Relaxed structures from a DFT study of interstitial Na in SiO2 (P3221)

They can include metastable forms and reference structures, such as a clean host or a free molecule. Learned potentials proposed many of the starting structures, and made any amorphous part.

A periodic cell (NaO96Si48, charge -1), relaxed in HSE06:
145
Lattice="-12.2981 4.2602 0 -2.4596 -12.7805 0 7.3788 4.2602 10.8321" pbc="T T T"
Si -13.505 -6.296 0.015
Si -8.54 -6.229 0.031
Si -3.647 -5.936 0.014
Si -8.52 2.267 0.083
O -4.63 -2.521 0.317
O -2.035 -6.101 0.504
O -4.636 -10.205 0.643
O -9.55 -1.752 0.628
O -12.066 -6.033 0.692
O -7.114 -6.017 0.726
O -12.084 2.494 0.672
O -7.141 2.663 0.815
Si -3.587 -3.672 1.006
O -2.21 -2.738 1.035
Na -4 -0.473 1.029
O -9.589 -6.736 1.144
O -7.14 -2.652 1.059
O -11.939 -2.627 1.147
O -4.662 1.842 1.069
O -2.234 -11.069 1.152
O -4.594 -6.63 1.199
O -9.61 1.767 1.155
Si -1.137 -6.625 1.702
Si -3.683 -10.806 1.815
Si -11.027 -6.51 1.822
Si -6.042 -6.482 1.848
Si -8.541 -2.293 1.763
Si -11.06 2.004 1.818
Si -6.059 2.078 1.851
O -1.708 -7.983 2.358
O -6.54 0.643 2.39
O -1.847 0.612 2.374
O -11.517 -7.9 2.468
O -6.527 -7.897 2.477
O -9.099 -3.628 2.461
O 0.732 -3.631 2.478
O -4.061 -3.745 2.562
O -1.049 -5.541 2.896
O -8.363 -1.155 2.885
O 1.341 -1.111 2.942
O -3.571 -9.702 2.989
O -10.933 -5.404 2.994
O -6.051 -5.398 3.051
O -3.917 -0.892 3.108
O -5.877 3.099 3.07
Si -2.63 -8.528 3.555
Si -10.003 -4.257 3.635
Si -0.238 -4.334 3.565
Si -7.462 -0.001 3.55
Si -2.779 0.007 3.624
Si -10.009 4.258 3.611
Si -7.45 -8.474 3.665
Si -5.06 -4.275 3.674
O -1.341 -3.306 4.12
O -8.422 1.151 4.144
O -3.532 -7.363 4.208
O -8.455 -7.344 4.222
O -10.933 -3.129 4.3
O -5.997 -3.127 4.308
O 1.37 1.143 4.267
O -3.31 1.359 4.365
O -1.676 -9.11 4.719
O -1.706 -0.691 4.651
O -9.048 -4.867 4.785
O 0.704 -4.906 4.758
O -6.587 -0.588 4.757
O -9.074 3.611 4.754
O -4.179 -4.906 4.878
O -4.099 3.784 4.898
Si -1.283 -2.12 5.214
Si -8.54 -6.26 5.411
Si -3.618 -6.304 5.422
Si 1.281 -6.246 5.433
Si -6.052 -1.958 5.411
Si -8.538 2.213 5.353
Si 1.291 2.303 5.383
Si -3.556 2.397 5.531
O 0.273 -2.088 5.636
O -7.111 2.452 6.047
O 2.751 2.578 6.004
O -7.099 -6.065 6.096
O -2.166 -6.104 6.091
O -9.565 -1.728 6.08
O -4.628 -1.718 6.111
O -2.175 2.719 6.295
O 2.719 -2.597 6.452
O -2.168 -2.528 6.511
O -7.12 6.011 6.537
O -4.612 -6.839 6.573
O 0.311 -6.735 6.626
O -7.088 -2.396 6.582
O -4.628 1.814 6.592
O 0.29 1.848 6.556
Si 1.204 -2.306 6.917
Si -6.056 -6.566 7.218
Si -3.593 -2.26 7.21
Si -8.526 -2.146 7.249
Si -6.095 2.009 7.223
Si 3.732 2.062 7.172
Si -1.147 -6.513 7.264
Si -1.114 2.067 7.307
O 1.083 -0.924 7.716
O 0.723 -3.56 7.799
O 3.139 0.738 7.845
O -4.126 -3.629 7.877
O -8.98 -3.538 7.95
O -1.647 0.65 7.851
O -6.579 0.656 7.926
O -4.057 4.826 7.885
O -1.579 -7.888 7.982
O -6.049 3.182 8.33
O 3.858 3.222 8.288
O -5.975 -5.425 8.356
O -1.108 -5.345 8.379
O 3.791 -5.27 8.385
O -3.456 -1.165 8.385
O -0.946 3.092 8.543
Si 2.004 -0.047 8.69
Si 2.334 -8.478 9.015
Si -5.055 -4.283 9.018
Si -0.165 -4.182 8.978
Si -2.561 0.009 9.011
Si -5.061 4.247 9.003
Si -7.556 0.102 9.106
Si 0.023 4.21 9.161
O 0.982 1.006 9.389
O -3.517 1.151 9.619
O -5.949 5.467 9.551
O 1.377 -7.376 9.718
O -5.998 -3.184 9.713
O -1.081 -3.069 9.683
O 2.683 -1.003 9.732
O 3.893 -3.029 9.799
O -0.876 5.321 9.886
O -4.108 -4.945 10.141
O 0.817 -4.81 10.095
O -6.613 -0.675 10.172
O -1.65 -0.58 10.208
O 1.026 3.499 10.23
O -4.203 3.6 10.208
O 5.57 3.587 10.244
Si 1.23 1.94 10.672
Si 1.318 -6.156 10.786
Si -3.621 2.224 10.815
Si 6.173 2.189 10.815

A periodic cell (NaO96Si48, net moment 1 μB), relaxed in HSE06:
145
Lattice="-12.2981 4.2602 0 -2.4596 -12.7805 0 7.3788 4.2602 10.8321" pbc="T T T"
Si -6.105 -10.522 0.006
Si -3.623 -6.212 0.037
Si -1.288 -2.275 0.051
Si -8.683 2.221 0.108
O -7.121 -6.001 0.649
O -9.543 -1.836 0.607
O -4.664 -1.712 0.64
O -4.66 -10.227 0.651
O -2.187 -5.962 0.721
O -12.124 2.216 0.72
O -7.208 2.524 0.702
O -2.177 -11.051 0.844
O -12.006 -5.829 0.811
O -4.7 1.832 1.144
O -9.575 -6.77 1.157
O -4.654 -6.721 1.167
O -2.308 -2.721 1.18
O -12.016 -2.461 1.174
O -7.09 -2.525 1.157
O -9.58 1.501 1.257
Si -3.554 -10.789 1.675
Si -6.118 -6.509 1.804
Si -1.163 -6.51 1.842
Si -8.551 -2.286 1.79
Si -3.72 -2.276 1.818
Si -6.148 2.048 1.816
Si -10.988 -6.49 1.873
Si -11.02 1.843 1.874
O -1.588 0.571 2.264
O -6.615 -7.917 2.405
O -1.661 -7.917 2.434
O -11.571 -7.867 2.459
O -9.043 -3.655 2.476
O -4.331 -3.592 2.477
O -6.622 0.654 2.469
O 0.796 -3.749 2.611
O -3.396 -9.76 2.896
O 1.349 -1.16 2.887
O -8.515 -1.129 2.906
O -3.486 -1.125 2.912
O -6.092 -5.427 3.002
O -6.051 3.164 2.981
O -10.834 -5.451 3.092
O -1.096 -5.464 3.067
Si -2.498 0.01 3.482
Si -2.562 -8.572 3.594
Si -7.521 -8.508 3.602
Si -7.592 0 3.578
Si -10.036 4.234 3.588
Si -9.928 -4.263 3.678
Si -5.154 -4.298 3.664
Si -0.169 -4.342 3.749
O -3.388 1.188 4.114
O -8.54 1.117 4.245
O -3.552 -7.489 4.254
O -8.376 -7.331 4.287
O -1.089 -3.162 4.327
O -10.875 -3.127 4.308
O 1.308 1.078 4.271
O -6.055 -3.196 4.405
O -1.519 -0.589 4.607
O -4.109 -4.968 4.684
O -6.695 -0.657 4.731
O -9.095 3.612 4.738
O -4.109 3.622 4.727
O -1.622 -9.175 4.754
O -8.977 -4.836 4.845
O 0.745 -4.947 4.93
Si -3.57 2.232 5.327
Si -3.602 -6.324 5.38
Si -6.09 -1.961 5.444
Si -1.093 -1.937 5.375
Si -8.547 2.249 5.391
Si 1.301 2.216 5.419
Si 1.305 -6.335 5.522
Si -8.458 -6.23 5.463
O -4.608 -1.533 5.914
O -2.128 -6.091 5.991
O 0.369 -1.722 6.014
O 2.775 2.416 6.033
O -7.065 2.502 5.966
O -7.035 -5.951 6.145
O -2.162 2.497 6.055
O -9.56 -1.85 6.216
O -4.623 1.648 6.401
O -2.134 -2.273 6.538
O 0.287 -6.89 6.64
O -4.59 -6.766 6.57
O 2.797 -2.478 6.605
O 0.295 1.795 6.607
O -7.037 6.016 6.581
O -7.039 -2.397 6.676
Si -3.645 -2.127 7.075
Si -6.039 1.971 7.092
Si -1.181 -6.548 7.213
Si 1.327 -2.222 7.213
Si -1.17 2.027 7.237
Si 3.796 1.982 7.199
Si -5.984 -6.398 7.293
Si -8.486 -2.247 7.348
O -4.253 -3.54 7.463
O 0.774 -3.589 7.847
O -6.632 0.647 7.784
O -1.741 -7.878 7.911
O -1.684 0.648 7.883
O 3.294 0.626 7.899
O -4.088 5.027 7.968
O -8.897 -3.631 8.094
O -5.859 3.094 8.226
O -1.091 -5.366 8.301
O -3.594 -1.102 8.327
O 3.859 3.151 8.314
O -5.813 -5.255 8.405
O 1.387 -1.103 8.373
O -1.145 3.153 8.39
O 3.853 -5.362 8.485
Si -0.158 -4.253 8.982
Si -4.593 -4.198 8.98
Si -2.642 -0.005 9.006
Si 2.316 0.031 9.035
Si -7.49 0.078 9.022
Si -5.024 4.228 8.986
Si 2.328 -8.584 9.088
Si -0.231 4.298 9.061
O -5.591 -2.92 9.571
O 1.377 1.187 9.644
O -1.076 -3.143 9.688
O 3.888 -3.045 9.69
O -3.597 1.11 9.669
O -6.111 5.207 9.674
O -1.153 5.447 9.699
O 1.401 -7.48 9.784
O 0.795 -4.929 10.091
O -6.476 -0.48 10.148
O -1.723 -0.651 10.163
O 3.221 -0.578 10.224
O 5.671 3.422 10.229
O -4.12 3.613 10.167
O 0.697 3.657 10.218
Na -6.934 -4.473 10.314
O -4.584 -4.98 10.557
Si -5.91 -1.865 10.734
Si -1.19 -2.014 10.828
Si -3.633 2.229 10.823
Si 1.261 2.281 10.825

A periodic cell (NaO96Si48, charge +1), relaxed in HSE06:
145
Lattice="-12.2981 4.2602 0 -2.4596 -12.7805 0 7.3788 4.2602 10.8321" pbc="T T T"
Si -6.131 -10.511 0.008
Si -3.604 -6.226 0.037
Si -1.353 -2.214 0.038
Si -10.992 -2.028 0.016
O -4.628 -10.289 0.55
O -7.078 -6.04 0.64
O -12.177 2.469 0.593
O -2.155 -5.974 0.691
O -9.54 -1.789 0.66
O -4.628 -1.764 0.662
O -11.974 -5.851 0.808
O -7.103 2.392 0.759
O -2.182 -11.043 0.892
O -9.661 1.804 1.004
O -7.078 -2.522 1.148
O -9.541 -6.777 1.154
O -4.618 -6.729 1.188
O -2.259 -2.708 1.246
O -12.001 -2.523 1.17
O -4.605 1.82 1.237
Si -3.589 -10.774 1.683
Si -11.078 1.997 1.72
Si -6.09 -6.535 1.813
Si -1.143 -6.506 1.829
Si -8.523 -2.279 1.809
Si -10.947 -6.506 1.877
Si -3.694 -2.292 1.864
Si -6.058 1.984 1.911
O -1.622 0.6 2.292
O -11.537 -7.899 2.422
O -6.597 -7.933 2.431
O -11.523 0.61 2.391
O -1.682 -7.882 2.458
O -9.023 -3.658 2.473
O -4.296 -3.61 2.529
O -6.491 0.589 2.587
O 1.318 -1.122 2.847
O -3.471 -9.693 2.86
O -6.078 -5.448 3.006
O -1.038 -5.418 3.013
O -8.439 -1.146 2.95
O -3.492 -1.131 2.956
O -6.023 3.142 3.034
O -10.809 -5.467 3.093
Si -2.515 0.02 3.514
Si -7.501 -8.511 3.637
Si -2.609 -8.542 3.594
Si -0.087 -4.269 3.612
Si -10.033 4.235 3.553
Si -9.913 -4.264 3.671
Si -5.168 -4.309 3.681
Si -7.516 -0.041 3.662
O 1.301 1.1 4.179
O -3.417 1.182 4.157
O -3.587 -7.461 4.28
O -8.372 -7.335 4.311
O -10.869 -3.127 4.286
O -0.998 -3.115 4.258
O -8.473 1.109 4.254
O -6.109 -3.218 4.393
O -1.523 -0.57 4.635
O -1.68 -9.183 4.742
O 0.891 -4.876 4.749
O -9.124 3.591 4.717
O -4.167 -4.944 4.77
O -8.968 -4.829 4.849
O -4.088 3.641 4.774
O -6.679 -0.701 4.87
Si -1.048 -1.93 5.347
Si -3.623 -6.31 5.416
Si 1.339 -6.264 5.435
Si -8.541 2.25 5.391
Si -3.57 2.237 5.365
Si 1.285 2.201 5.357
Si -8.475 -6.227 5.475
Si -6.123 -2.063 5.514
O 2.776 2.375 5.935
O -2.153 -6.062 6.016
O 0.393 -1.711 6.022
O -7.073 2.535 5.994
O -4.638 -1.792 6.071
O -2.152 2.484 6.078
O -7.051 -5.955 6.18
O -9.532 -1.832 6.169
O -4.629 1.663 6.44
O -2.089 -2.336 6.5
O -4.59 -6.747 6.638
O 0.304 -6.736 6.57
O 2.805 -2.505 6.597
O 0.315 1.734 6.555
O -7.052 6.05 6.606
O -7.072 -2.546 6.736
Si -6.053 1.986 7.117
Si -1.158 -6.515 7.199
Si -3.532 -2.199 7.164
Si 1.34 -2.245 7.215
Si -1.128 1.99 7.219
Si 3.744 1.976 7.151
Si -6.014 -6.439 7.309
Si -8.537 -2.27 7.346
O -3.889 -3.649 7.782
O 0.772 -3.617 7.84
O -6.638 0.646 7.79
O -1.638 -7.9 7.859
O -1.641 0.618 7.88
O 3.275 0.623 7.875
O -4.096 5.018 8.025
O 3.291 -7.884 8.137
O 3.69 3.193 8.219
O -1.112 -5.373 8.337
O -5.882 3.095 8.268
O -5.875 -5.251 8.435
O -3.523 -1.125 8.366
O 1.406 -1.142 8.389
O -1.045 3.116 8.368
O 3.861 -5.388 8.479
Si -4.771 -4.186 8.99
Si -0.169 -4.244 8.991
Si -2.586 0.007 9.031
Si 2.33 0.005 9.03
Si -7.493 0.063 9.02
Si -5.054 4.222 9.039
Si -0.112 4.254 9.012
Si 2.123 -8.571 9.052
O -1.043 5.405 9.644
O 1.233 -7.432 9.73
O -1.097 -3.109 9.653
O 3.88 -3.084 9.709
O -5.64 -2.976 9.654
O -3.537 1.136 9.668
O 1.392 1.151 9.656
O -6.127 5.234 9.697
Na -7.419 -4.173 9.932
O -6.463 -0.514 10.131
O 0.747 -4.893 10.151
O -3.916 -4.848 10.164
O -1.678 -0.622 10.204
O 3.255 -0.595 10.207
O 5.413 3.404 10.206
O -4.144 3.614 10.216
O 0.799 3.64 10.193
Si -1.155 -2.007 10.83
Si -5.922 -1.854 10.809
Si 1.302 2.251 10.829
Si -1.115 6.497 10.821

A periodic cell (NaO96Si48, net moment 1 μB), relaxed in HSE06:
145
Lattice="-12.2981 4.2602 0 -2.4596 -12.7805 0 7.3788 4.2602 10.8321" pbc="T T T"
Si -13.469 -6.319 0.016
Si -8.484 2.253 0.049
O -2.173 -6.117 0.522
O -4.638 -2.323 0.544
O -4.569 -10.181 0.626
O -9.585 -1.765 0.636
O -11.921 2.527 0.59
O -12.024 -6.042 0.669
O -7.084 -6.033 0.66
O -7.092 2.669 0.745
O -7.174 -2.694 1.038
O -9.55 -6.775 1.116
O -4.625 -6.77 1.132
O -12.026 -2.573 1.111
O -4.612 1.983 1.105
O -2.185 -11.06 1.174
O -2.094 -2.329 1.195
Na -4.404 -0.242 1.173
O -9.51 1.758 1.186
Si -3.45 -3.228 1.257
Si -1.188 -6.558 1.726
Si -3.642 -10.791 1.82
Si -10.988 -6.536 1.8
Si -6.058 -6.503 1.813
Si -8.554 -2.285 1.756
Si -10.976 2.018 1.797
Si -6.045 2.157 1.842
O -1.719 -7.9 2.428
O 0.767 -3.614 2.424
O -1.823 0.644 2.387
O -6.449 0.679 2.368
O -11.486 -7.92 2.45
O -6.567 -7.869 2.499
O -9.107 -3.596 2.491
O -3.878 -3.746 2.71
O -1.121 -5.382 2.823
O -8.319 -1.104 2.819
O -5.952 -5.361 2.938
O 1.374 -1.118 2.949
O -3.541 -9.683 2.989
O -10.9 -5.429 2.969
O -3.819 -0.972 3.078
O -5.949 3.164 3.077
Si -0.214 -4.257 3.533
Si -7.415 0.028 3.508
Si -2.624 -8.522 3.608
Si -10.027 -4.255 3.632
Si -2.755 0.011 3.614
Si -9.979 4.263 3.608
Si -7.488 -8.444 3.691
Si -5.015 -4.286 3.696
O -8.36 1.191 4.092
O -1.189 -3.155 4.163
O -5.976 -3.113 4.217
O -3.562 -7.387 4.261
O -8.474 -7.305 4.253
O -11.014 -3.153 4.263
O 1.416 1.165 4.254
O -3.415 1.338 4.316
O 0.689 -4.91 4.703
O -6.57 -0.593 4.723
O -1.696 -0.592 4.711
O -1.665 -9.116 4.76
O -9.078 -4.83 4.804
O -9.06 3.62 4.767
O -4.254 -4.953 4.949
O -4.122 3.778 4.895
Si -1.231 -2.003 5.292
Si -8.525 2.211 5.331
Si 1.239 -6.255 5.385
Si -8.547 -6.211 5.434
Si -6.06 -1.983 5.358
Si 1.308 2.284 5.408
Si -3.664 -6.344 5.488
Si -3.58 2.376 5.503
O 0.274 -1.834 5.858
O -9.585 -1.733 5.979
O -2.21 -6.117 6.136
O -7.083 -6.009 6.068
O -4.662 -1.75 6.104
O -7.12 2.453 6.069
O 2.749 2.556 6.077
O -2.172 2.658 6.237
O 2.716 -2.668 6.382
O -7.129 -2.505 6.461
O -2.183 -2.506 6.505
O -4.654 -6.901 6.631
O 0.289 -6.728 6.599
O -4.628 1.828 6.609
O 0.291 1.781 6.551
O -7.088 6.062 6.593
Si 1.26 -2.37 6.999
Si -8.568 -2.257 7.116
Si -6.108 -6.559 7.229
Si -3.614 -2.274 7.2
Si -6.098 1.996 7.229
Si 3.748 2.027 7.224
Si -1.161 -6.559 7.271
Si -1.126 2.018 7.275
O 0.681 -3.709 7.678
O 3.16 -7.875 7.779
O -1.658 0.611 7.846
O 3.217 0.627 7.81
O -4.126 -3.653 7.862
O -6.576 0.599 7.874
O -4.223 4.87 7.877
O -1.572 -7.961 7.951
O 1.365 -1.244 8.139
O 3.84 -5.443 8.309
O -6.004 -5.425 8.367
O -1.114 -5.44 8.437
O -3.502 -1.176 8.377
O -6.096 3.12 8.392
O 3.828 3.114 8.424
O -0.954 3.04 8.518
Si 2.25 -0.127 8.849
Si -0.152 -4.252 8.941
Si 2.332 -8.508 8.999
Si -5.053 -4.299 9.009
Si -7.522 -0.072 8.992
Si -2.586 -0.018 9.003
Si -5.138 4.239 9.039
Si 0.007 4.169 9.131
O 1.212 0.922 9.504
O 3.783 -3.252 9.642
O -1.036 -3.107 9.637
O -3.533 1.12 9.634
O -5.984 -3.191 9.706
O -6.037 5.39 9.714
O 1.407 -7.422 9.779
O -0.874 5.298 9.852
O 0.903 -4.817 10.028
O 3.158 -0.788 9.999
O -4.103 -4.966 10.123
O 5.796 3.669 10.104
O -6.604 -0.701 10.155
O -1.655 -0.621 10.177
O 1 3.47 10.223
O -4.187 3.599 10.172
Si 1.26 1.948 10.732
Si 1.38 -6.14 10.78
Si 3.729 -2.092 10.75
Si -1.145 -2.006 10.814
Si -3.643 2.223 10.8
Si 6.286 2.31 10.818

A periodic cell (NaO96Si48, charge -1), relaxed in HSE06:
145
Lattice="-12.2981 4.2602 0 -2.4596 -12.7805 0 7.3788 4.2602 10.8321" pbc="T T T"
Si -3.588 -6.216 0.046
Si -1.344 -2.327 0.033
Si -8.79 2.353 0.035
O -10.127 3.229 0.511
O -4.713 -10.237 0.642
O -7.093 -6.034 0.619
O -9.543 -1.845 0.628
O -2.176 -5.906 0.745
O -4.717 -1.605 0.679
O -12.242 2.138 0.728
O -7.277 2.661 0.663
O -2.219 -11.069 0.775
O -12.036 -5.852 0.912
O -2.441 -2.791 1.088
O -12.019 -2.496 1.126
O -7.097 -2.515 1.125
O -4.787 1.894 1.11
O -9.564 -6.709 1.169
O -4.631 -6.732 1.165
O -9.374 1.209 1.167
Si -3.571 -10.785 1.632
Si -10.781 1.975 1.609
Si -6.104 -6.535 1.789
Si -1.121 -6.446 1.845
Si -8.535 -2.27 1.8
Si -3.767 -2.257 1.806
Si -6.252 2.126 1.771
Si -10.962 -6.479 1.937
O -1.586 0.585 2.252
O -6.604 -7.936 2.401
O -1.649 -7.835 2.457
O -9.003 -3.656 2.479
O -4.424 -3.548 2.476
O -11.366 0.616 2.461
O -6.645 0.723 2.473
O -11.457 -7.859 2.562
O -3.373 -9.726 2.821
O -3.438 -1.151 2.923
O 1.465 -1.246 2.928
O -6.105 -5.454 2.985
O -0.971 -5.371 3.02
O -8.445 -1.167 2.962
O -6.106 3.223 2.963
O -10.811 -5.412 3.13
Si -2.478 0.015 3.473
Si -2.555 -8.556 3.566
Si -7.541 -8.499 3.594
Si 0.001 -4.203 3.598
Si -7.543 0.001 3.596
Si -9.989 4.181 3.6
Si -5.2 -4.306 3.656
Si -9.898 -4.222 3.691
O -3.397 1.186 4.083
O -3.569 -7.505 4.247
O -0.977 -3.079 4.231
O -8.338 -7.285 4.29
O -10.834 -3.063 4.289
O 1.325 1.04 4.25
O -8.492 1.056 4.349
O -6.133 -3.257 4.43
O -1.506 -0.535 4.625
O -1.619 -9.198 4.707
O -4.138 -4.97 4.665
O -6.565 -0.678 4.706
O -4.148 3.602 4.722
O 0.848 -4.84 4.839
O -9.059 3.605 4.796
O -8.962 -4.795 4.874
Si -1.029 -1.908 5.322
Si -3.575 2.218 5.304
Si -3.625 -6.328 5.359
Si -8.525 2.238 5.437
Si 1.307 2.193 5.374
Si -8.448 -6.198 5.476
Si 1.317 -6.235 5.47
Si -6.099 -2.019 5.466
O -2.16 -6.075 5.968
O -4.609 -1.803 6.03
O 0.413 -1.665 6.002
O 2.778 2.402 5.994
O -7.037 2.501 5.997
O -2.162 2.497 6.016
O -7.038 -5.914 6.186
O -9.572 -1.797 6.232
O -4.602 1.603 6.388
O -4.611 -6.776 6.547
O -2.066 -2.302 6.479
O 0.271 -6.789 6.564
O 0.3 1.805 6.572
O -7.037 6.034 6.576
O 2.821 -2.462 6.67
O -7.08 -2.402 6.689
Si -3.525 -2.245 7.149
Si -6.009 1.936 7.097
Si -1.191 -6.512 7.178
Si 1.332 -2.183 7.217
Si 3.785 1.989 7.175
Si -1.16 2.056 7.204
Si -5.981 -6.404 7.313
Si -8.524 -2.238 7.363
O -3.837 -3.688 7.747
O 0.742 -3.538 7.843
O -6.61 0.605 7.769
O -1.711 -7.853 7.885
O 3.304 0.633 7.891
O -1.654 0.677 7.869
O -4.106 5.023 7.962
O 3.355 -7.88 8.107
O -5.814 3.039 8.241
O -1.114 -5.328 8.265
O -3.512 -1.12 8.316
O -1.142 3.202 8.331
O 3.803 3.178 8.268
O -5.77 -5.262 8.421
O 1.367 -1.061 8.378
O 3.85 -5.367 8.511
Si -0.186 -4.227 8.964
Si -7.433 0.033 9.029
Si -2.599 0.013 8.992
Si 2.328 0.049 9.035
Si -5.032 4.218 8.991
Si -0.26 4.369 9.028
Si 2.271 -8.588 9.087
Si -4.459 -4.386 9.12
O -3.562 1.122 9.647
O -6.165 5.172 9.626
O -1.183 5.531 9.597
O -5.423 -3.06 9.681
O -1.118 -3.132 9.686
O 3.989 -3.085 9.745
O 1.43 1.23 9.654
O 1.344 -7.48 9.78
O 0.785 -4.91 10.052
O -6.376 -0.588 10.074
O -1.675 -0.621 10.155
O 3.226 -0.613 10.197
O 5.589 3.38 10.206
O -4.112 3.618 10.162
O 0.655 3.693 10.184
Na -7.013 -4.51 10.27
Si 1.215 -6.249 10.824
Si -5.859 -1.953 10.754
Si -1.182 -1.996 10.826
Si -3.616 2.239 10.814
Si 1.243 2.342 10.811
